Relaxed structures from a DFT study of these cases:
- the reaction C5H13O3Si* + H* → C5H14O3Si at a full inhibitor layer of trimethoxy(propyl)silane (bound by Si(nPr)(OMe)3 + H* → SiC5H13O2* + CH4O; 1.8 per nm²) on TiN(111), with a full layer of O in the places of the next N, and H on one O in three
- the reaction C5H13O2Si* + H* → C3H8 + C2H6O2Si* at a full inhibitor layer of trimethoxy(propyl)silane (bound by Si(nPr)(OMe)3 + H* → SiC5H13O2* + CH4O; 1.8 per nm²) on TiN(111), with a full layer of O in the places of the next N, and H on one O in three

They can include metastable forms and reference structures, such as a clean host or a free molecule. Learned potentials proposed many of the starting structures, and made any amorphous part.

A slab (C15H43N63O48Si3Ti84), relaxed in r2SCAN+rVV10 with the first 84 atoms held:
256
Lattice="13.6884 0 0 -6.8442 11.8545 0 0 0 30" pbc="T T F"
O 4.563 0 6
O 1.629 0.565 6
O 12.385 1.129 6
O 9.452 1.694 6
O 6.518 2.258 6
O 3.585 2.823 6
O 0.652 3.387 6
O -2.281 3.952 6
O 8.474 4.516 6
O 5.541 5.081 6
O 2.607 5.645 6
O -0.326 6.21 6
O -3.259 6.774 6
O 7.496 7.339 6
O 4.563 7.903 6
O 1.63 8.467 6
O -1.304 9.032 6
O -4.237 9.597 6
O 6.518 10.161 6
O 3.585 10.726 6
O 0.652 11.29 6
Ti 9.126 0 6.95
Ti 6.192 0.565 6.95
Ti 3.259 1.129 6.95
Ti 0.326 1.694 6.95
Ti 11.081 2.258 6.95
Ti 8.148 2.823 6.95
Ti 5.215 3.387 6.95
Ti 2.281 3.952 6.95
Ti -0.652 4.516 6.95
Ti 10.103 5.081 6.95
Ti 7.17 5.645 6.95
Ti 4.237 6.21 6.95
Ti 1.304 6.774 6.95
Ti -1.63 7.339 6.95
Ti -4.563 7.903 6.95
Ti 6.192 8.467 6.95
Ti 3.259 9.032 6.95
Ti 0.326 9.597 6.95
Ti -2.607 10.161 6.95
Ti -5.541 10.726 6.95
Ti 5.215 11.29 6.95
N 0 0 8.169
N 10.755 0.565 8.169
N 7.822 1.129 8.169
N 4.889 1.694 8.169
N 1.956 2.258 8.169
N -0.978 2.823 8.169
N 9.777 3.387 8.169
N 6.844 3.952 8.169
N 3.911 4.516 8.169
N 0.978 5.081 8.169
N -1.956 5.645 8.169
N 8.8 6.21 8.169
N 5.866 6.774 8.169
N 2.933 7.339 8.169
N 0 7.903 8.169
N -2.933 8.467 8.169
N 7.822 9.032 8.169
N 4.889 9.597 8.169
N 1.956 10.161 8.169
N -0.978 10.726 8.169
N -3.911 11.29 8.169
Ti 4.563 0 9.389
Ti 1.629 0.565 9.389
Ti 12.385 1.129 9.389
Ti 9.452 1.694 9.389
Ti 6.518 2.258 9.389
Ti 3.585 2.823 9.389
Ti 0.652 3.387 9.389
Ti -2.281 3.952 9.389
Ti 8.474 4.516 9.389
Ti 5.541 5.081 9.389
Ti 2.607 5.645 9.389
Ti -0.326 6.21 9.389
Ti -3.259 6.774 9.389
Ti 7.496 7.339 9.389
Ti 4.563 7.903 9.389
Ti 1.63 8.467 9.389
Ti -1.304 9.032 9.389
Ti -4.237 9.597 9.389
Ti 6.518 10.161 9.389
Ti 3.585 10.726 9.389
Ti 0.652 11.29 9.389
N 6.2 0.565 10.61
N 3.267 1.124 10.615
N 0.321 1.697 10.614
N 11.082 2.254 10.613
N 8.147 2.822 10.616
N 5.215 3.392 10.613
N 2.285 3.945 10.613
N -0.648 4.518 10.608
N 10.108 5.078 10.615
N 7.173 5.649 10.612
N 4.241 6.208 10.614
N 1.309 6.778 10.618
N -1.627 7.338 10.613
N 9.124 7.896 10.612
N 6.194 8.47 10.611
N 3.268 9.03 10.615
N 0.327 9.597 10.608
N -2.605 10.158 10.608
N -5.539 10.728 10.619
N 5.215 11.29 10.613
N 2.282 11.848 10.61
Ti 0.001 0 11.836
Ti 10.744 0.572 11.842
Ti 7.842 1.122 11.836
Ti 4.907 1.689 11.83
Ti 1.957 2.238 11.823
Ti -0.989 2.836 11.841
Ti 9.778 3.385 11.832
Ti 6.856 3.956 11.837
Ti 0.993 5.081 11.824
Ti -1.947 5.64 11.846
Ti 5.876 6.786 11.848
Ti 2.942 7.339 11.833
Ti 0.006 7.907 11.832
Ti -2.938 8.47 11.839
Ti 7.834 9.025 11.823
Ti 1.954 10.141 11.838
Ti -0.971 10.731 11.836
Ti 3.905 4.522 11.859
Ti 8.804 6.2 11.856
Ti 4.906 9.593 11.86
Ti -3.903 11.28 11.85
N -3.262 6.767 13.05
N 4.554 0.002 13.064
N 1.63 0.575 13.065
N 12.397 1.115 13.068
N 9.457 1.699 13.073
N 6.513 2.253 13.061
N 3.59 2.829 13.062
N 0.657 3.385 13.068
N -2.272 3.941 13.065
N 8.477 4.528 13.069
N 5.538 5.067 13.058
N 2.615 5.639 13.064
N -0.329 6.199 13.061
N 7.493 7.345 13.079
N 4.552 7.896 13.076
N 1.637 8.461 13.07
N -1.284 9.012 13.06
N -4.233 9.609 13.055
N 6.514 10.153 13.069
N 3.605 10.725 13.057
N 0.657 11.306 13.063
Ti 11.122 2.213 14.242
Ti 8.116 2.853 14.183
Ti 10.163 5.07 14.208
Ti 1.298 6.721 14.179
Ti -4.522 7.939 14.187
Ti 0.345 9.659 14.245
Ti -2.548 10.117 14.228
Ti -5.578 10.757 14.187
Ti 2.327 11.809 14.239
Ti 6.122 0.531 14.267
Ti 3.279 1.206 14.256
Ti 0.334 1.692 14.315
Ti 5.214 3.395 14.326
Ti 2.267 3.956 14.301
Ti -0.647 4.512 14.314
Ti 7.099 5.622 14.254
Ti 4.279 6.18 14.254
Ti -1.709 7.319 14.269
Ti 6.136 8.438 14.265
Ti 3.27 9.087 14.258
Ti 5.212 11.291 14.335
O 10.757 0.56 15.274
O 4.907 1.699 15.266
O 1.957 2.252 15.268
O -0.97 2.822 15.255
O 6.855 3.938 15.261
O 3.91 4.503 15.253
O 0.978 5.081 15.261
O -1.945 5.643 15.278
O 8.811 6.21 15.329
O 5.881 6.772 15.291
O -0.017 7.9 15.332
O -2.938 8.475 15.261
O 4.904 9.599 15.268
O 1.952 10.146 15.257
O -0.969 10.716 15.258
O -3.887 11.288 15.336
O -6.834 11.852 15.275
O 7.826 1.121 15.351
O 9.756 3.38 15.507
O 2.897 7.345 15.519
O 7.858 9.043 15.499
H 8.034 1.285 16.299
H 8.846 6.342 16.298
H 0.228 7.742 16.28
H -3.992 11.06 16.288
Si 9.688 3.436 17.164
Si 2.825 7.361 17.182
Si 8.051 9.028 17.151
H -1.716 4.194 17.278
H 2.272 4.476 17.324
H 4.579 5.698 17.29
H 0.877 0.18 17.446
H 12.136 1.626 17.447
H 3.438 10.703 17.352
H 6.982 5.599 17.467
H -2.835 6.964 17.511
O 1.193 7.314 17.503
O 8.937 7.712 17.543
O 8.875 2.048 17.572
H 4.374 3.211 17.622
H 5.802 8.235 17.631
O -4.749 10.347 17.615
O 8.831 4.71 17.714
H 6.917 3.874 17.833
H 1.845 10.079 17.807
H 0.427 2.99 17.93
C 3.741 5.945 17.949
O 3.413 8.704 17.862
H 5.942 9.931 17.944
C 11.354 3.589 17.95
C 7.448 4.801 18.048
C 2.914 10.021 18.025
C -3.45 7.628 18.123
C 6.468 8.977 18.074
C 2.899 4.683 18.194
H -2.979 8.61 18.164
C -5.332 11.534 18.179
C 12.103 2.299 18.309
H 2.331 0.341 18.46
C 3.759 3.462 18.49
H 3.139 2.592 18.72
C -0.168 2.617 18.768
C 0.675 7.29 18.83
C 8.578 1.73 18.93
H 11.218 4.194 18.856
H 4.186 6.293 18.889
H -0.053 8.097 18.94
H 7.519 1.478 19.009
H 2.212 4.86 19.028
H 0.184 6.331 19.007
H 11.563 1.768 19.101
H 7.365 5.041 19.112
H -3.544 7.212 19.129
H 3.095 10.317 19.062
H -5.916 11.286 19.068
H 9.179 0.874 19.241
H 0.336 1.743 19.183
H 4.422 3.642 19.343
H -0.175 3.389 19.544
H 8.787 2.573 19.595
H 1.468 7.431 19.57
C 6.703 8.668 19.562
H 6.976 7.613 19.659
H 7.568 9.227 19.944
H 4.614 8.435 20.081
C 5.493 8.976 20.435
H 5.256 10.043 20.397
H 5.673 8.709 21.478

A slab (C12H35N63O48Si3Ti84), relaxed in r2SCAN+rVV10 with the first 84 atoms held:
245
Lattice="13.6884 0 0 -6.8442 11.8545 0 0 0 30" pbc="T T F"
O 4.563 0 6
O 1.629 0.565 6
O 12.385 1.129 6
O 9.452 1.694 6
O 6.518 2.258 6
O 3.585 2.823 6
O 0.652 3.387 6
O -2.281 3.952 6
O 8.474 4.516 6
O 5.541 5.081 6
O 2.607 5.645 6
O -0.326 6.21 6
O -3.259 6.774 6
O 7.496 7.339 6
O 4.563 7.903 6
O 1.63 8.467 6
O -1.304 9.032 6
O -4.237 9.597 6
O 6.518 10.161 6
O 3.585 10.726 6
O 0.652 11.29 6
Ti 9.126 0 6.95
Ti 6.192 0.565 6.95
Ti 3.259 1.129 6.95
Ti 0.326 1.694 6.95
Ti 11.081 2.258 6.95
Ti 8.148 2.823 6.95
Ti 5.215 3.387 6.95
Ti 2.281 3.952 6.95
Ti -0.652 4.516 6.95
Ti 10.103 5.081 6.95
Ti 7.17 5.645 6.95
Ti 4.237 6.21 6.95
Ti 1.304 6.774 6.95
Ti -1.63 7.339 6.95
Ti -4.563 7.903 6.95
Ti 6.192 8.467 6.95
Ti 3.259 9.032 6.95
Ti 0.326 9.597 6.95
Ti -2.607 10.161 6.95
Ti -5.541 10.726 6.95
Ti 5.215 11.29 6.95
N 0 0 8.169
N 10.755 0.565 8.169
N 7.822 1.129 8.169
N 4.889 1.694 8.169
N 1.956 2.258 8.169
N -0.978 2.823 8.169
N 9.777 3.387 8.169
N 6.844 3.952 8.169
N 3.911 4.516 8.169
N 0.978 5.081 8.169
N -1.956 5.645 8.169
N 8.8 6.21 8.169
N 5.866 6.774 8.169
N 2.933 7.339 8.169
N 0 7.903 8.169
N -2.933 8.467 8.169
N 7.822 9.032 8.169
N 4.889 9.597 8.169
N 1.956 10.161 8.169
N -0.978 10.726 8.169
N -3.911 11.29 8.169
Ti 4.563 0 9.389
Ti 1.629 0.565 9.389
Ti 12.385 1.129 9.389
Ti 9.452 1.694 9.389
Ti 6.518 2.258 9.389
Ti 3.585 2.823 9.389
Ti 0.652 3.387 9.389
Ti -2.281 3.952 9.389
Ti 8.474 4.516 9.389
Ti 5.541 5.081 9.389
Ti 2.607 5.645 9.389
Ti -0.326 6.21 9.389
Ti -3.259 6.774 9.389
Ti 7.496 7.339 9.389
Ti 4.563 7.903 9.389
Ti 1.63 8.467 9.389
Ti -1.304 9.032 9.389
Ti -4.237 9.597 9.389
Ti 6.518 10.161 9.389
Ti 3.585 10.726 9.389
Ti 0.652 11.29 9.389
N 6.199 0.562 10.613
N 3.268 1.121 10.616
N 0.321 1.697 10.613
N 11.08 2.259 10.61
N 8.144 2.824 10.616
N 5.217 3.391 10.614
N 2.285 3.943 10.611
N -0.652 4.518 10.605
N 10.108 5.082 10.618
N 7.174 5.651 10.616
N 4.243 6.206 10.614
N 1.307 6.777 10.613
N -1.63 7.339 10.614
N -4.558 7.898 10.618
N 6.196 8.468 10.611
N 3.269 9.031 10.61
N 0.323 9.598 10.607
N -2.605 10.156 10.61
N -5.538 10.726 10.619
N 5.215 11.29 10.612
N 2.281 11.849 10.609
Ti 0.003 -0.001 11.832
Ti 10.745 0.58 11.832
Ti 7.841 1.128 11.829
Ti 4.907 1.689 11.834
Ti 1.96 2.233 11.817
Ti -0.993 2.832 11.835
Ti 9.773 3.392 11.834
Ti 6.859 3.957 11.845
Ti 0.987 5.077 11.813
Ti 2.945 7.34 11.82
Ti -0.001 7.908 11.821
Ti 7.839 9.021 11.825
Ti 1.952 10.144 11.824
Ti 3.906 4.518 11.855
Ti -1.942 5.647 11.855
Ti 8.8 6.203 11.854
Ti 5.871 6.789 11.859
Ti -2.928 8.472 11.86
Ti 4.904 9.591 11.854
Ti -0.973 10.726 11.851
Ti -3.903 11.276 11.855
N 1.636 8.47 13.045
N 3.604 10.727 13.045
N 1.63 0.573 13.064
N 12.396 1.115 13.062
N 9.454 1.7 13.069
N 6.51 2.256 13.065
N 3.59 2.827 13.066
N 0.656 3.38 13.058
N -2.271 3.944 13.063
N 8.479 4.534 13.072
N 5.524 5.075 13.074
N 2.621 5.635 13.053
N -0.341 6.197 13.052
N -3.244 6.776 13.075
N 7.502 7.347 13.085
N 4.545 7.888 13.072
N -1.281 9.005 13.077
N -4.229 9.608 13.068
N 6.514 10.154 13.062
N 0.655 11.302 13.06
N -2.29 11.851 13.072
Ti 1.293 6.718 14.112
Ti 11.119 2.217 14.238
Ti 8.116 2.855 14.183
Ti 10.16 5.071 14.214
Ti -4.521 7.944 14.211
Ti 3.283 9.07 14.245
Ti 0.339 9.641 14.246
Ti -5.581 10.753 14.188
Ti 2.329 11.809 14.23
Ti 6.125 0.533 14.269
Ti 3.281 1.196 14.257
Ti 0.331 1.688 14.306
Ti 5.211 3.401 14.344
Ti 2.265 3.947 14.305
Ti -0.651 4.506 14.316
Ti 7.105 5.625 14.252
Ti 4.273 6.189 14.292
Ti -1.681 7.325 14.307
Ti 6.134 8.437 14.252
Ti -2.544 10.117 14.252
Ti 5.207 11.298 14.325
O -0.97 2.822 15.249
O 0.98 5.065 15.208
O 4.891 9.605 15.249
O 1.968 10.16 15.217
O 10.754 0.561 15.264
O 4.907 1.699 15.266
O 1.954 2.251 15.261
O 6.854 3.939 15.261
O 3.897 4.506 15.266
O -1.936 5.635 15.277
O 8.811 6.216 15.342
O 5.872 6.778 15.29
O -2.928 8.473 15.283
O -0.953 10.718 15.266
O -6.841 11.851 15.268
O 7.833 1.12 15.352
O -3.899 11.283 15.356
O 9.752 3.382 15.503
O 2.745 7.433 15.525
O 7.824 9.047 15.485
O 0.248 7.923 15.551
H 8.042 1.285 16.3
H 8.802 6.271 16.317
H -4.05 11.074 16.305
Si 1.51 7.734 16.638
Si 9.667 3.455 17.162
Si 7.879 9.054 17.153
H -1.762 4.278 17.289
H 5.574 8.319 17.367
H 0.866 10.725 17.443
H 0.755 0.248 17.454
H 12.132 1.696 17.473
H 2.223 4.614 17.473
H 6.872 5.524 17.473
O 1.249 6.428 17.546
H 2.641 10.763 17.537
O 8.88 2.055 17.579
H -3.001 7.113 17.553
O 8.719 7.738 17.621
O -4.934 10.375 17.625
O 8.766 4.72 17.665
O 1.788 8.888 17.71
H 5.725 10.014 17.706
H 0.403 3.104 17.88
H 6.897 3.807 17.886
H 3.271 5.985 17.867
C 6.196 9.043 17.904
C 1.741 10.281 17.924
C 11.322 3.655 17.956
C 2.271 5.561 18.014
C 7.394 4.764 18.057
C -3.674 7.651 18.222
C -5.498 11.566 18.198
C 12.104 2.387 18.321
H -3.265 8.645 18.41
H 2.175 0.339 18.526
C -0.164 2.745 18.742
H 11.17 4.261 18.858
C 8.638 1.738 18.95
H 1.677 10.432 19.004
H 7.599 1.423 19.061
H 11.594 1.862 19.136
H 7.346 5.029 19.116
H 2.114 5.383 19.079
H -6.123 11.32 19.059
H 0.366 1.894 19.172
H -3.769 7.102 19.16
H 9.299 0.926 19.258
C 6.176 8.726 19.404
H -0.172 3.543 19.49
H 4.049 8.304 19.468
H 8.813 2.602 19.598
H 6.512 7.696 19.555
H 6.893 9.353 19.948
H 4.466 9.957 19.902
C 4.785 8.915 19.998
H 4.754 8.648 21.056

A slab (C15H43N63O48Si3Ti84), relaxed in r2SCAN+rVV10 with the first 84 atoms held:
256
Lattice="13.6884 0 0 -6.8442 11.8545 0 0 0 30" pbc="T T F"
O 4.563 0 6
O 1.629 0.565 6
O 12.385 1.129 6
O 9.452 1.694 6
O 6.518 2.258 6
O 3.585 2.823 6
O 0.652 3.387 6
O -2.281 3.952 6
O 8.474 4.516 6
O 5.541 5.081 6
O 2.607 5.645 6
O -0.326 6.21 6
O -3.259 6.774 6
O 7.496 7.339 6
O 4.563 7.903 6
O 1.63 8.467 6
O -1.304 9.032 6
O -4.237 9.597 6
O 6.518 10.161 6
O 3.585 10.726 6
O 0.652 11.29 6
Ti 9.126 0 6.95
Ti 6.192 0.565 6.95
Ti 3.259 1.129 6.95
Ti 0.326 1.694 6.95
Ti 11.081 2.258 6.95
Ti 8.148 2.823 6.95
Ti 5.215 3.387 6.95
Ti 2.281 3.952 6.95
Ti -0.652 4.516 6.95
Ti 10.103 5.081 6.95
Ti 7.17 5.645 6.95
Ti 4.237 6.21 6.95
Ti 1.304 6.774 6.95
Ti -1.63 7.339 6.95
Ti -4.563 7.903 6.95
Ti 6.192 8.467 6.95
Ti 3.259 9.032 6.95
Ti 0.326 9.597 6.95
Ti -2.607 10.161 6.95
Ti -5.541 10.726 6.95
Ti 5.215 11.29 6.95
N 0 0 8.169
N 10.755 0.565 8.169
N 7.822 1.129 8.169
N 4.889 1.694 8.169
N 1.956 2.258 8.169
N -0.978 2.823 8.169
N 9.777 3.387 8.169
N 6.844 3.952 8.169
N 3.911 4.516 8.169
N 0.978 5.081 8.169
N -1.956 5.645 8.169
N 8.8 6.21 8.169
N 5.866 6.774 8.169
N 2.933 7.339 8.169
N 0 7.903 8.169
N -2.933 8.467 8.169
N 7.822 9.032 8.169
N 4.889 9.597 8.169
N 1.956 10.161 8.169
N -0.978 10.726 8.169
N -3.911 11.29 8.169
Ti 4.563 0 9.389
Ti 1.629 0.565 9.389
Ti 12.385 1.129 9.389
Ti 9.452 1.694 9.389
Ti 6.518 2.258 9.389
Ti 3.585 2.823 9.389
Ti 0.652 3.387 9.389
Ti -2.281 3.952 9.389
Ti 8.474 4.516 9.389
Ti 5.541 5.081 9.389
Ti 2.607 5.645 9.389
Ti -0.326 6.21 9.389
Ti -3.259 6.774 9.389
Ti 7.496 7.339 9.389
Ti 4.563 7.903 9.389
Ti 1.63 8.467 9.389
Ti -1.304 9.032 9.389
Ti -4.237 9.597 9.389
Ti 6.518 10.161 9.389
Ti 3.585 10.726 9.389
Ti 0.652 11.29 9.389
N 6.2 0.565 10.61
N 3.266 1.125 10.615
N 0.32 1.697 10.614
N 11.082 2.255 10.614
N 8.149 2.821 10.616
N 5.216 3.392 10.612
N 2.284 3.945 10.612
N -0.648 4.518 10.609
N 10.108 5.078 10.616
N 7.173 5.649 10.612
N 4.241 6.208 10.614
N 1.309 6.778 10.618
N -1.627 7.338 10.613
N 9.124 7.896 10.612
N 6.194 8.47 10.611
N 3.268 9.03 10.615
N 0.327 9.596 10.608
N -2.605 10.158 10.607
N -5.539 10.728 10.618
N 5.214 11.29 10.613
N 2.283 11.848 10.611
Ti 0.001 0 11.835
Ti 10.744 0.573 11.841
Ti 7.843 1.122 11.837
Ti 4.907 1.69 11.829
Ti 1.955 2.238 11.823
Ti -0.988 2.837 11.842
Ti 9.779 3.386 11.834
Ti 6.858 3.955 11.835
Ti 0.992 5.082 11.826
Ti -1.947 5.64 11.848
Ti 5.876 6.785 11.847
Ti 2.942 7.338 11.833
Ti 0.006 7.906 11.833
Ti -2.939 8.47 11.839
Ti 7.835 9.025 11.822
Ti 1.955 10.141 11.837
Ti -0.971 10.731 11.835
Ti -3.903 11.28 11.848
Ti 3.904 4.52 11.857
Ti 8.804 6.2 11.857
Ti 4.904 9.592 11.86
N 4.553 0.001 13.062
N 1.63 0.575 13.065
N 12.398 1.115 13.069
N 9.458 1.698 13.074
N 6.514 2.255 13.059
N 3.59 2.828 13.061
N 0.657 3.384 13.069
N -2.272 3.942 13.066
N 8.478 4.528 13.07
N 5.538 5.068 13.057
N 2.614 5.639 13.063
N -0.33 6.2 13.062
N -3.262 6.768 13.052
N 7.495 7.345 13.078
N 4.55 7.895 13.075
N 1.637 8.461 13.07
N -1.284 9.012 13.058
N -4.233 9.609 13.055
N 6.513 10.154 13.066
N 3.604 10.723 13.059
N 0.658 11.307 13.061
Ti 11.121 2.214 14.242
Ti 8.117 2.853 14.182
Ti 10.165 5.071 14.211
Ti 1.3 6.72 14.181
Ti -4.524 7.943 14.192
Ti 0.345 9.662 14.242
Ti -2.546 10.117 14.226
Ti -5.579 10.756 14.185
Ti 2.327 11.806 14.24
Ti 6.124 0.532 14.264
Ti 3.281 1.206 14.254
Ti 0.331 1.691 14.32
Ti 5.215 3.395 14.324
Ti 2.266 3.955 14.295
Ti -0.647 4.512 14.309
Ti 7.1 5.621 14.253
Ti 4.275 6.181 14.255
Ti -1.708 7.319 14.271
Ti 6.139 8.438 14.257
Ti 3.269 9.081 14.264
Ti 5.211 11.293 14.336
O 3.912 4.502 15.247
O 10.758 0.559 15.275
O 7.826 1.121 15.35
O 4.907 1.7 15.262
O 1.958 2.249 15.271
O -0.968 2.822 15.258
O 6.854 3.939 15.262
O 0.98 5.082 15.272
O -1.943 5.645 15.283
O 8.81 6.215 15.334
O 5.879 6.77 15.285
O -0.014 7.911 15.327
O -2.938 8.477 15.26
O 4.902 9.599 15.263
O 1.951 10.144 15.26
O -0.969 10.718 15.255
O -3.884 11.286 15.333
O -6.834 11.85 15.275
O 9.755 3.38 15.507
O 2.894 7.321 15.523
O 7.853 9.049 15.49
H 8.027 1.284 16.299
H 8.839 6.311 16.305
H 0.257 7.801 16.276
H -3.999 11.056 16.282
Si 9.684 3.437 17.163
Si 2.772 7.281 17.194
Si 8.001 9.058 17.152
H -1.715 4.158 17.258
H 2.389 4.26 17.276
H 4.58 5.715 17.31
H 3.399 10.615 17.347
H 1.705 0.596 17.424
H 5.81 8.169 17.356
H 12.119 1.607 17.479
H 4.625 3.23 17.512
H 6.98 5.609 17.502
H -2.874 7.029 17.487
O 1.144 7.323 17.527
O 8.864 2.056 17.574
O 8.9 7.766 17.584
O -4.838 10.407 17.591
O 8.836 4.724 17.701
H 0.305 5.429 17.706
H 6.929 3.876 17.825
H 5.779 9.825 17.824
C 11.351 3.58 17.948
C 3.7 5.86 17.949
O 3.399 8.615 17.851
H 0.426 2.924 17.979
C 6.355 8.904 17.954
H 1.85 10.003 17.958
C 3 4.506 18.146
C 7.457 4.8 18.058
C -3.471 7.69 18.119
H -2.999 8.673 18.147
C 2.936 9.935 18.064
H -6.495 11.569 18.131
C -5.408 11.628 18.09
C 0.351 6.375 18.246
C 12.079 2.288 18.334
H -0.655 6.79 18.33
C 3.988 3.373 18.387
H 3.468 2.43 18.572
C -0.196 2.596 18.815
H 11.227 4.21 18.839
C 8.56 1.737 18.931
H 4.087 6.223 18.909
H 7.48 1.622 19.038
H 2.314 4.57 18.996
H 11.52 1.771 19.122
H 7.386 5.013 19.128
H -3.529 7.273 19.127
H 3.22 10.226 19.08
H -5.008 11.811 19.087
H 9.053 0.8 19.196
H 0.755 6.219 19.247
H 0.281 1.73 19.276
H 4.627 3.584 19.251
C 6.364 8.457 19.42
H 6.853 7.481 19.492
H 8.898 2.522 19.614
H -0.206 3.396 19.562
H 5.325 8.309 19.734
H 8.105 9.556 20.125
H 6.579 10.419 20.326
C 7.047 9.432 20.371
H 6.988 9.084 21.404
